Relaxed structures: P63/mmc Sr(10-10) on Pnnm Pd2B(110)

3 cells of Sr(10-10) on 4 of Pd2B(110), with [0001] along [1-10]; the film is strained by −2.0% and −2.2% in the plane and +1.0% along its normal. The learned potential PET-MAD placed the film on the substrate, for up to three pairs of terminations. DFT then relaxed up to 6 Å on each side of the interface, with the rest of the substrate held and the rest of the film rigid, and the same atoms of each slab alone.

The interface (B32Pd64Sr24), relaxed in r2SCAN+rVV10:
120
Lattice="0 6.9605 0 -12.5471 0 0 0 0 40.32" pbc="T T F"
Pd -9.412 6.236 6.757
Pd -6.275 6.236 6.757
Pd -3.138 6.236 6.757
Pd -0.001 6.236 6.757
Pd -10.981 3.933 7.741
Pd -7.844 3.933 7.741
Pd -4.707 3.933 7.741
Pd -1.571 3.933 7.741
B -9.414 2.57 7.981
B -6.277 2.57 7.981
B -3.14 2.57 7.981
B -0.004 2.57 7.981
B -10.979 6.072 8.039
B -7.842 6.072 8.039
B -4.705 6.072 8.039
B -1.569 6.072 8.039
Pd -10.979 1.242 8.32
Pd -7.843 1.242 8.32
Pd -4.706 1.242 8.32
Pd -1.569 1.242 8.32
Pd -9.41 5.859 9.469
Pd -6.273 5.859 9.469
Pd -3.136 5.859 9.469
Pd 0.001 5.859 9.469
Pd -9.412 3.071 10.1
Pd -6.275 3.071 10.1
Pd -3.138 3.071 10.1
Pd -0.002 3.071 10.1
Pd -10.978 0.763 11.171
Pd -7.841 0.763 11.171
Pd -4.704 0.763 11.171
Pd -1.567 0.763 11.171
B -10.98 2.873 11.494
B -7.843 2.873 11.494
B -4.706 2.873 11.494
B -1.57 2.873 11.494
B -9.411 6.351 11.502
B -6.274 6.351 11.502
B -3.138 6.351 11.502
B -0.001 6.351 11.502
Pd -10.979 4.979 11.807
Pd -7.842 4.979 11.807
Pd -4.705 4.979 11.807
Pd -1.568 4.979 11.807
Pd -9.41 2.676 12.886
Pd -6.274 2.676 12.886
Pd -3.137 2.676 12.886
Pd 0 2.676 12.886
Pd -9.41 6.852 13.562
Pd -6.274 6.852 13.562
Pd -3.137 6.852 13.562
Pd 0 6.852 13.562
Pd -10.987 4.536 14.64
Pd -7.83 4.531 14.64
Pd -4.695 4.509 14.633
Pd -1.583 4.513 14.635
B -9.409 3.162 14.926
B -4.7 6.625 14.93
B -1.573 6.626 14.935
B -6.262 3.144 14.962
B -3.139 3.131 14.986
B -0.011 3.15 14.951
B -10.978 6.632 14.956
B -7.844 6.63 14.953
Pd -10.983 1.778 15.214
Pd -7.835 1.775 15.214
Pd -4.7 1.754 15.317
Pd -1.576 1.759 15.29
Pd -6.256 6.391 16.326
Pd -3.14 6.36 16.332
Pd -0.017 6.408 16.331
Pd -9.41 6.452 16.347
Pd -9.407 3.624 16.976
Pd -6.244 3.622 17.027
Pd -0.025 3.625 17.008
Pd -3.146 3.604 17.07
Pd -11.016 1.27 18.005
Pd -7.801 1.278 18.013
Pd -1.569 1.326 18.227
Pd -4.711 1.348 18.324
B -3.144 6.903 18.333
B -10.973 3.412 18.361
B -7.846 3.415 18.371
B -6.256 6.876 18.357
B -0.011 6.879 18.384
B -9.409 0.004 18.466
B -4.708 3.477 18.491
B -1.568 3.454 18.459
Pd -10.946 5.534 18.695
Pd -7.881 5.544 18.695
Pd -4.713 5.599 18.828
Pd -1.554 5.583 18.795
Pd -9.411 2.918 19.66
Pd -12.494 3.276 19.76
Pd -6.343 3.379 19.8
Pd -3.121 3.454 19.868
Sr -11.403 0.733 21.008
Sr -7.16 0.745 20.983
Sr -2.998 0.719 21.029
Sr -9.243 4.393 22.08
Sr -0.995 4.359 22.246
Sr -5.036 4.367 22.256
Sr -5.089 0.948 24.818
Sr -0.915 0.947 24.821
Sr -9.273 0.967 24.763
Sr -11.366 4.467 26.068
Sr -7.184 4.467 26.068
Sr -3.001 4.467 26.068
Sr -11.365 0.987 28.525
Sr -7.183 0.987 28.525
Sr -3.001 0.987 28.525
Sr -9.279 4.466 29.857
Sr -5.097 4.466 29.857
Sr -0.914 4.466 29.857
Sr -9.272 0.985 32.24
Sr -5.089 0.985 32.24
Sr -0.907 0.985 32.24
Sr -11.364 4.465 33.515
Sr -7.181 4.465 33.515
Sr -2.999 4.465 33.515

The strained slab of P63/mmc Sr(10-10) alone (Sr24), relaxed in r2SCAN+rVV10:
24
Lattice="0 6.9605 0 -12.5471 0 0 0 0 25.6" pbc="T T F"
Sr -11.358 0.867 6.574
Sr -7.176 0.867 6.574
Sr -2.993 0.867 6.574
Sr -9.265 4.348 7.858
Sr -5.083 4.348 7.858
Sr -0.9 4.348 7.858
Sr -9.274 0.869 10.229
Sr -5.091 0.869 10.229
Sr -0.909 0.869 10.229
Sr -11.36 4.351 11.579
Sr -7.178 4.351 11.579
Sr -2.995 4.351 11.579
Sr -11.359 0.871 14.036
Sr -7.177 0.871 14.036
Sr -2.994 0.871 14.036
Sr -9.273 4.349 15.368
Sr -5.09 4.349 15.368
Sr -0.908 4.349 15.368
Sr -9.266 0.868 17.751
Sr -5.083 0.868 17.751
Sr -0.901 0.868 17.751
Sr -11.357 4.348 19.026
Sr -7.175 4.348 19.026
Sr -2.993 4.348 19.026
